Relaxed structures from a DFT study of interstitial O near the interface of amorphous HfO2 on amorphous InGaZn4O7

They can include metastable forms and reference structures, such as a clean host or a free molecule. Learned potentials proposed many of the starting structures, and made any amorphous part.

A periodic cell (Ga22Hf80In22O315Zn88), relaxed in HSE06:
527
Lattice="11 11 0 -11 11 0 0 0 26.5684" pbc="T T T"
O -6.613 8.601 0.102
O 4.39 8.597 0.123
O -0.053 7.112 0.545
O -0.053 18.108 0.546
O 2.942 6.469 0.643
O 2.94 17.468 0.634
In 1.473 2.511 0.843
In 1.514 13.508 0.82
O -4.24 8.956 0.913
O 6.771 8.953 0.914
O -1.288 9.497 0.88
O -1.287 20.488 0.888
Zn 0.162 10.787 1.041
Zn 0.152 21.786 1.046
Zn -3.659 7.096 1.102
Zn -3.66 18.087 1.103
O -4.832 5.541 1.317
O -4.84 16.535 1.316
Zn -8.141 8.363 1.416
Zn 2.856 8.364 1.425
Zn -5.099 12.775 1.413
Zn 5.919 12.773 1.414
O 1.293 15.462 1.426
O 1.291 4.47 1.464
O -9.134 9.965 1.453
O 1.853 9.956 1.506
O -5.843 10.965 1.5
O 5.171 10.961 1.522
In -3.026 10.495 1.563
In 7.983 10.492 1.575
O -0.125 1.577 2.021
Zn 4.416 6.029 1.966
O -0.114 12.587 1.997
Zn 4.422 17.039 1.952
Zn -7.683 11.065 2.148
Zn -0.826 7.921 2.178
Zn 3.327 11.05 2.155
Zn -0.833 18.912 2.177
O -3.169 12.421 2.269
O 7.834 12.412 2.298
O 2.649 12.862 2.442
Zn -5.48 9.146 2.499
Zn 5.536 9.139 2.505
O -8.371 12.87 2.467
O -5.59 14.206 2.59
O 5.441 14.197 2.603
O -2.091 4.113 2.677
Zn -4.07 4.366 2.693
Ga -1.685 13.351 2.74
O -2.106 15.11 2.678
Zn -4.084 15.355 2.699
Ga -1.688 2.351 2.762
O -2.562 7.231 2.776
O -2.57 18.23 2.779
O -6.791 7.807 2.863
O 4.223 7.807 2.869
Zn 1.485 5.17 3.206
Zn 1.484 16.164 3.17
O 3.465 5.419 3.614
O -3.957 9.947 3.568
O 7.045 9.944 3.576
O 3.466 16.399 3.568
O 0.122 17.494 3.648
Zn 0.994 1.85 3.717
O 0.125 6.504 3.66
Zn 0.998 12.829 3.691
In -7.254 14.204 3.732
In 3.752 14.207 3.709
O -0.741 9.166 3.921
O -0.741 20.162 3.922
O -7.018 10.589 4.004
O 3.985 10.576 4.015
In -1.941 5.692 4.113
In -1.956 16.69 4.112
O 1.741 3.531 4.434
Zn -2.793 8.65 4.398
Zn 8.217 8.659 4.413
Zn -5.22 11.21 4.409
Zn 5.781 11.227 4.392
O 1.733 14.512 4.393
O -1.03 1.879 4.501
O -1.039 12.87 4.481
O -3.89 4.873 4.614
Ga 3.628 7.052 4.595
O 2.191 8.347 4.602
O -3.907 15.871 4.622
Ga 3.592 18.02 4.596
O 2.185 19.365 4.579
Zn -0.874 10.938 4.72
Zn 10.145 10.941 4.719
Ga 0.403 7.95 4.776
Ga 0.408 18.94 4.763
O -5.98 13.073 5.047
O 5.016 13.074 5.034
O -9.721 11.311 5.096
O 1.278 11.302 5.086
Ga -8.262 10.037 5.166
Ga 2.738 10.03 5.174
Zn -4.633 14.364 5.5
Zn 6.378 14.358 5.474
O -2.711 7.189 5.659
O -5.957 7.377 5.677
O 5.058 7.395 5.696
O -2.716 18.185 5.662
O -0.961 15.95 5.845
Zn 1.061 4.683 5.914
O -0.942 4.957 5.851
Zn 1.037 15.669 5.853
Zn -1.422 3.061 6.097
Zn -4.471 6.149 6.052
O -2.096 10.432 6.128
O 8.903 10.428 6.11
Zn -1.437 14.049 6.078
Zn -4.475 17.143 6.078
O 2.379 17.075 6.133
O 2.385 6.089 6.281
O -4.994 10.837 6.395
O 6.013 10.863 6.388
O 0.083 7.938 6.579
Ga 1.192 12.346 6.636
O 0.098 18.93 6.572
Ga 1.199 1.347 6.654
O -3.228 13.418 6.745
O 7.775 13.429 6.733
Zn -5.682 8.952 6.79
Zn 5.359 8.992 6.754
Zn -6.314 12.309 6.782
Zn 4.677 12.328 6.772
O 0.478 2.994 6.926
O -7.713 9.516 6.885
O 3.301 9.509 6.89
Ga 7.69 11.522 6.939
O 0.467 13.99 6.897
O -5.633 15.518 6.9
O 5.364 15.498 6.864
Ga -3.325 11.504 6.957
In -1.526 6.564 7.307
In -1.539 17.567 7.309
Zn -0.807 20.575 7.344
Zn -0.816 9.571 7.366
O -8.135 12.134 7.408
O 2.856 12.134 7.397
Zn 3.714 16.327 7.378
Zn 3.715 5.308 7.495
Zn 1.996 18.691 7.501
Zn 1.998 7.67 7.558
O 0.119 0.301 7.715
O 0.129 11.298 7.714
O -3.362 5.535 7.959
O -3.368 16.54 7.99
O -4.752 8.336 8.411
O 6.337 8.362 8.365
In -4.405 14.668 8.431
In 6.571 14.689 8.418
Ga -8.318 10.477 8.494
Ga 2.673 10.476 8.475
O -5.742 13.031 8.513
O 5.232 13.049 8.513
O 3.46 17.863 8.638
Zn 0.653 3.892 8.723
O -0.308 5.58 8.714
O 7.7 11.284 8.75
Zn 0.628 14.896 8.685
O -0.339 16.573 8.718
O -1.622 19.404 8.719
O -1.62 8.405 8.751
O 1.47 9.107 8.845
O -3.311 11.26 8.767
O 1.476 20.11 8.848
O 2.621 4.161 8.91
O 3.509 6.914 8.853
O 2.586 15.157 8.887
Zn -7.662 13.368 9.221
Zn 3.319 13.382 9.213
Ga 0.269 0.93 9.449
Ga 0.262 11.943 9.438
Zn -6.481 8.302 9.55
Zn 4.635 8.38 9.488
In -4.234 6.506 9.564
O -6.793 10.255 9.637
O 4.198 10.28 9.609
Zn -5.241 11.537 9.633
Zn 5.753 11.55 9.6
In -4.257 17.477 9.609
O -0.308 2.595 9.812
In -3.272 9.368 9.835
In 7.695 9.366 9.791
O -8.933 11.801 9.835
O 2.062 11.803 9.83
O -0.306 13.609 9.805
O -5.633 15.914 10.037
O 5.354 15.978 10.03
In -0.094 19.943 10.235
In -0.061 8.967 10.287
In 3.278 16.58 10.345
Ga -0.696 5.948 10.446
O -0.872 10.917 10.395
O 10.135 10.877 10.379
Zn 8.245 12.395 10.426
O -3.608 14.133 10.412
O 7.345 14.162 10.397
In 3.318 5.535 10.45
Zn -2.721 12.358 10.46
Ga -0.723 16.934 10.45
O -2.54 6.134 10.845
O -4.66 8.041 10.909
O 6.08 8.008 10.863
O -2.566 17.116 10.874
O 0.561 7.145 11.03
O -6.899 13.102 11.047
O 0.506 18.157 11.023
O -4.071 11.01 11.13
O 6.909 11.012 11.087
O 4.048 13.18 11.067
O -7.258 7.448 11.299
Zn -5.412 14.365 11.361
Zn 5.548 14.441 11.373
O -1.966 8.901 11.506
In 3.334 11.053 11.547
O -2.075 19.881 11.466
Zn -2.552 4.293 11.601
In -7.615 10.992 11.564
Zn -2.549 15.277 11.644
O -0.548 4.578 11.692
O -0.53 15.575 11.704
Zn -0.227 2.644 11.771
Zn -0.228 13.633 11.761
O 1.608 9.861 11.939
O 3.712 6.964 12.034
O -9.366 9.901 11.993
O 2.34 4.622 12.08
Zn 2.056 8.002 12.147
Zn 2.057 19.017 12.113
Zn 9.421 10.642 12.214
O 2.466 15.823 12.158
Zn -1.512 10.64 12.282
O -1.889 12.613 12.329
O 9.076 12.627 12.275
Ga -5.8 8.005 12.402
Zn -8.24 13.682 12.399
Zn 2.756 13.813 12.407
Zn -2.714 7.422 12.494
Zn -2.724 18.403 12.515
Ga 5.163 7.984 12.574
O 4.714 9.776 12.569
O -6.211 9.787 12.721
Zn 6.368 10.821 12.936
O 1.028 1.877 12.98
Zn 0.602 5.453 13.043
Zn -4.541 10.806 13.006
O 1.059 12.903 12.962
Zn 0.595 16.462 13.06
O -5.825 15.03 13.175
O 5.161 15.069 13.215
O -4.468 7.134 13.443
O 6.538 7.05 13.414
O -2.813 4.125 13.524
O -7.266 12.008 13.457
O 3.745 11.971 13.476
Zn 3.502 5.114 13.635
O -2.793 15.119 13.568
O 1.397 7.137 13.746
Zn -9.956 10.883 13.703
Zn 1.097 10.89 13.702
O 1.322 18.17 13.688
O -4.418 12.644 13.827
O 6.538 12.645 13.797
Ga 8.264 13.3 13.847
Zn -4.477 5.173 13.929
O -1.48 6.682 13.865
O -7.016 7.497 13.898
O -0.743 10.001 13.937
Ga -2.693 13.295 13.897
Zn 3.527 16.099 13.867
O -1.514 17.678 13.882
O -0.815 21.006 13.857
Zn -4.482 16.118 13.97
Zn -0.266 8.111 14.331
O -3.711 9.626 14.347
O 7.157 9.623 14.283
Zn -0.322 19.147 14.252
O 2.972 3.237 14.412
O 2.942 14.218 14.414
O -0.044 4.278 14.603
Zn 4.098 10.29 14.603
Zn -6.975 10.385 14.634
O -0.06 15.304 14.642
O 4.533 8.219 14.69
Hf -6.163 13.295 14.679
Hf 4.81 13.257 14.706
O -8.799 9.74 14.936
O 2.22 9.74 14.884
Hf 1.158 2.712 14.984
O -6.46 8.23 15.017
Hf 1.115 13.697 15.002
O 9.29 12.536 15.166
O -1.634 12.578 15.223
Hf -1.71 5.246 15.302
O 3.112 5.776 15.444
Hf 2.593 7.729 15.382
Hf 8.734 10.366 15.364
Hf -1.718 16.29 15.351
Hf 2.429 18.694 15.421
Hf -4.304 7.885 15.545
Hf 6.502 7.871 15.52
Hf -2.148 10.358 15.461
O -3.704 5.905 15.589
O 0.997 11.848 15.589
O -10.014 11.874 15.595
O 2.938 16.748 15.634
O -3.74 16.924 15.62
O -6.214 11.736 16.015
O 4.777 11.713 16.039
O -5.894 14.805 16.049
O 0.667 7.952 16.128
O 5.043 14.794 16.082
O 0.548 18.898 16.092
O -2.552 19.385 16.112
O -2.824 3.762 16.203
O -2.429 8.356 16.161
O -2.813 14.798 16.24
O -3.412 11.488 16.586
O 7.539 11.474 16.57
O -0.744 21.01 16.587
O 1.832 3.33 16.817
O -0.697 9.998 16.77
O 1.805 14.277 16.829
Hf -9.696 10.296 16.89
Hf 1.356 10.256 16.873
O -5.535 6.574 17.042
O 5.374 6.579 17.022
O -5.113 9.13 16.958
O 5.868 9.113 17.017
Hf 3.374 4.66 17.138
O -1.189 5.998 17.069
O 2.946 8.764 17.143
O -8.176 8.727 17.227
Hf -2.256 13.127 17.248
Hf 8.731 13.092 17.217
Hf 3.344 15.608 17.249
O -1.212 17.053 17.152
Hf -4.404 4.743 17.365
Hf -4.415 15.74 17.382
Hf -0.959 19.07 17.445
Hf -0.777 7.95 17.546
Hf -5.142 11.091 17.657
Hf 5.849 11.078 17.685
O -0.758 3.5 18.043
Hf -6.512 7.929 18.136
O -9.058 11.712 18.085
O 1.92 11.69 18.1
O -0.756 14.536 18.071
Hf 4.475 7.939 18.188
O -0.86 1.025 18.294
O 2.961 6.243 18.345
O -0.874 12.056 18.344
O -3.773 13.864 18.334
O 7.259 13.872 18.333
O 3.031 17.238 18.448
Hf 0.892 2.309 18.518
Hf 0.888 13.296 18.528
O -6.133 15.269 18.505
O 4.921 15.283 18.541
O 0.292 20.387 18.63
O -3.297 5.837 18.74
O 0.56 9.223 18.657
O -3.337 16.826 18.765
O -2.17 8.646 18.95
O -6.279 9.889 18.921
O -2.278 19.669 18.923
O 4.709 9.898 18.984
O -3.554 11.263 19.046
O 7.477 11.28 19.034
O 2.292 3.807 19.22
Hf -1.428 5.097 19.174
O 0.171 6.654 19.195
O -5.924 12.492 19.206
O 5.106 12.502 19.227
O 2.336 14.811 19.198
Hf -1.454 16.124 19.205
O 0.313 17.847 19.366
Hf -1.702 10.615 19.59
Hf 9.344 10.608 19.579
O -5.388 7.448 19.824
O 5.614 7.43 19.846
Hf 1.803 5.67 20.085
Hf -6.844 14.223 20.088
Hf 4.215 14.253 20.119
Hf 1.833 16.67 20.144
Hf -3.337 7.663 20.275
Hf 7.643 7.681 20.3
Hf -3.833 12.99 20.326
Hf 7.218 12.994 20.32
O -2.344 3.613 20.39
O -2.375 14.642 20.378
Hf 1.039 19.746 20.366
O 0.62 1.975 20.514
Hf 1.143 8.894 20.483
Hf -6.659 10.952 20.536
O 0.606 13.034 20.529
O -8.616 10.281 20.568
O 2.413 10.411 20.633
Hf 4.38 11.005 20.58
O 2.714 7.569 20.658
O -0.069 4.646 20.758
O -0.085 15.672 20.75
O 2.679 18.54 20.778
O -2.059 12.134 20.86
O 8.979 12.111 20.86
O -2.027 17.406 20.94
O -2.044 6.375 20.952
O -0.16 10.383 21.037
O -5.137 14.413 21.112
O 5.919 14.418 21.129
O -0.138 21.315 21.052
O 3.531 4.973 21.192
O -7.685 12.642 21.168
O 3.36 12.715 21.194
O -2.671 9.52 21.286
O 8.337 9.504 21.298
O 3.542 15.94 21.258
O -4.872 11.52 21.434
O 6.169 11.527 21.458
Hf -0.986 2.728 21.58
Hf -1.03 13.75 21.575
Hf -6.305 7.363 21.678
Hf 4.679 7.384 21.682
Hf -9.429 11.692 21.84
O -6.28 9.428 21.866
O 4.717 9.445 21.892
Hf 1.59 11.832 21.88
O -0.056 7.965 22.046
O -4.285 7.969 22.146
O -0.042 18.953 22.062
O 6.701 7.97 22.168
O 1.38 5.92 22.317
O 1.379 16.859 22.361
Hf -0.802 5.874 22.47
Hf -0.805 16.898 22.489
O -5.237 5.876 22.642
O 5.72 5.88 22.644
Hf -4.4 10.022 22.689
Hf 6.605 10.022 22.714
O -3.174 13.539 22.667
O 7.85 13.526 22.695
O -0.165 1.136 22.947
Hf -1.102 9.864 22.853
O 1.663 14.107 22.905
Hf -1.107 20.846 22.86
O 1.716 3.228 22.956
O -9.418 9.714 23.016
O 1.555 9.696 22.973
O -0.176 12.134 22.98
Hf -4.491 15.066 22.973
Hf 6.536 15.059 22.997
Hf 2.925 4.658 23.137
O -0.709 3.926 23.212
O -0.734 14.934 23.212
Hf 2.873 15.553 23.168
O 3.55 7.281 23.363
O -2.747 16.483 23.439
O 3.601 18.312 23.384
Hf 1.573 18.682 23.422
O -2.728 5.469 23.466
Hf 1.513 7.68 23.46
O -2.721 10.881 23.552
O 8.284 10.862 23.571
O -6.403 14.476 23.63
O 4.601 14.459 23.634
O -2.158 8.265 23.781
O 2.463 11.914 23.761
O -8.648 11.97 23.783
O -2.154 19.241 23.777
Hf -3.89 7.076 24.089
Hf -3.9 18.073 24.106
O -5.282 11.6 24.231
O 5.723 11.591 24.256
Hf 0.53 2.452 24.492
O -0.052 6.715 24.482
O -4.924 8.897 24.483
O 6.066 8.891 24.502
Hf 0.455 13.464 24.522
O -0.029 17.724 24.473
Hf -3.281 12.489 24.641
Hf 7.763 12.49 24.652
O 2.436 5.678 24.849
O -0.226 9.677 24.755
Hf -6.955 12.868 24.848
O 2.46 16.655 24.835
O -0.25 20.689 24.767
Zn -1.87 4.122 24.904
Hf 4.078 12.848 24.863
Zn -1.91 15.147 24.904
Hf -9.175 10.41 25.006
Hf 1.838 10.421 24.975
O 7.165 14.549 24.988
O -3.851 14.568 24.962
O -1.46 2.085 25.119
O -1.503 13.099 25.139
O -5.395 6.109 25.251
O 5.587 6.114 25.254
O 2.149 8.416 25.263
O 2.124 19.385 25.261
Hf -7.093 7.138 25.459
Hf 3.893 7.149 25.464
O 2.362 13.914 25.516
O 2.386 2.904 25.582
Hf -1.157 8.098 25.644
Hf -1.143 19.09 25.639
O -0.021 4.095 25.742
O -7.342 11.008 25.744
O -0.052 15.125 25.725
O 3.653 11.013 25.795
O -2.814 7.006 25.907
O -2.809 17.993 25.908
O 0.822 11.883 26.029
O 0.82 0.879 26.05
Hf -5.448 10.169 26.05
Hf 5.555 10.167 26.075
O -3.727 11.368 26.303
O 7.273 11.382 26.325
Zn -5.119 15.389 26.265
Zn 5.895 15.392 26.27
Hf 1.077 5.632 26.399
O -5.912 13.591 26.373
O 5.066 13.609 26.403
Hf 1.082 16.647 26.375
